Relaxed point defects in C8Hf4Sc6Bi (P2/m)

Each is one defect in a periodic cell, named by the atoms that it adds and removes. Nearby atoms may have rearranged, and its site needn't be the most stable one. Unless it was free, the lattice is the bulk crystal's, which may come from another functional.

One interstitial He atom (Bi4C32HeHf16Sc24, net moment 2.9 μB), relaxed in r2SCAN with the lattice free:
77
Lattice="5.7637 -3.3294 -0.0174 0 6.6587 0 3.7568 0 29.1603" pbc="T T T"
Hf 4.794 -1.668 1.343
Hf 1.916 0 1.313
Hf 4.793 1.662 1.34
Hf 1.916 3.324 1.313
C 0.944 1.662 2.629
C 0.943 4.991 2.632
C 3.854 -0.004 2.675
C 3.854 3.328 2.675
Sc 5.864 -0.003 3.859
Sc 5.864 3.326 3.859
Sc 2.788 1.662 3.967
Sc 2.788 4.991 3.965
C 1.892 -0.002 5.4
C 1.892 3.325 5.4
Sc 3.688 -0.003 6.837
Sc 1.002 1.662 6.76
Sc 3.688 3.326 6.837
Sc 1.002 4.991 6.76
C 5.695 -0.003 8.099
C 2.846 1.662 8.145
C 5.695 3.326 8.099
C 2.846 4.991 8.145
Hf 4.765 -1.668 9.346
Hf 4.765 1.662 9.346
Hf 1.862 -0.003 9.388
Hf 1.862 3.326 9.388
C 6.681 -1.668 10.808
C 3.794 -0.003 10.827
C 6.681 1.662 10.808
C 3.794 3.326 10.827
Sc 5.716 -0.003 11.904
Sc 2.844 1.662 11.915
Sc 5.716 3.326 11.904
Sc 2.845 4.991 11.915
Bi 4.769 -1.668 14.552
Bi 1.888 -0.003 14.56
Bi 4.769 1.662 14.55
Bi 1.888 3.327 14.56
Sc 6.692 -1.668 17.168
Sc 3.824 0 17.179
Sc 6.688 1.662 17.167
Sc 3.824 3.323 17.179
C 5.745 -0.003 18.27
C 2.857 1.662 18.29
C 5.745 3.327 18.27
C 2.858 4.991 18.296
Hf 7.675 0.003 19.681
Hf 7.674 3.321 19.681
Hf 4.759 4.991 19.727
Hf 4.768 1.662 19.75
C 6.696 -1.668 20.939
C 3.85 0.001 21.018
C 6.688 1.662 20.965
C 3.85 3.323 21.018
Sc 5.869 -0.047 22.211
Sc 5.869 3.37 22.211
Sc 8.484 -1.668 22.298
Sc 8.523 1.662 22.346
He 4.766 1.662 23.65
C 7.633 -0.005 23.711
C 7.633 3.329 23.711
Sc 6.722 -1.668 25.151
Sc 6.759 1.662 25.202
Sc 3.611 -0.042 25.319
Sc 3.611 3.366 25.319
C 5.639 0.004 26.428
C 5.639 3.32 26.428
C 8.554 -1.668 26.492
C 8.548 1.662 26.515
Hf 7.581 -0.009 27.845
Hf 4.708 1.662 27.791
Hf 7.581 3.332 27.845
Hf 4.713 4.991 27.816
C 9.509 -0.001 29.134
C 6.626 1.662 29.144
C 9.509 3.325 29.134
C 6.625 4.991 29.138
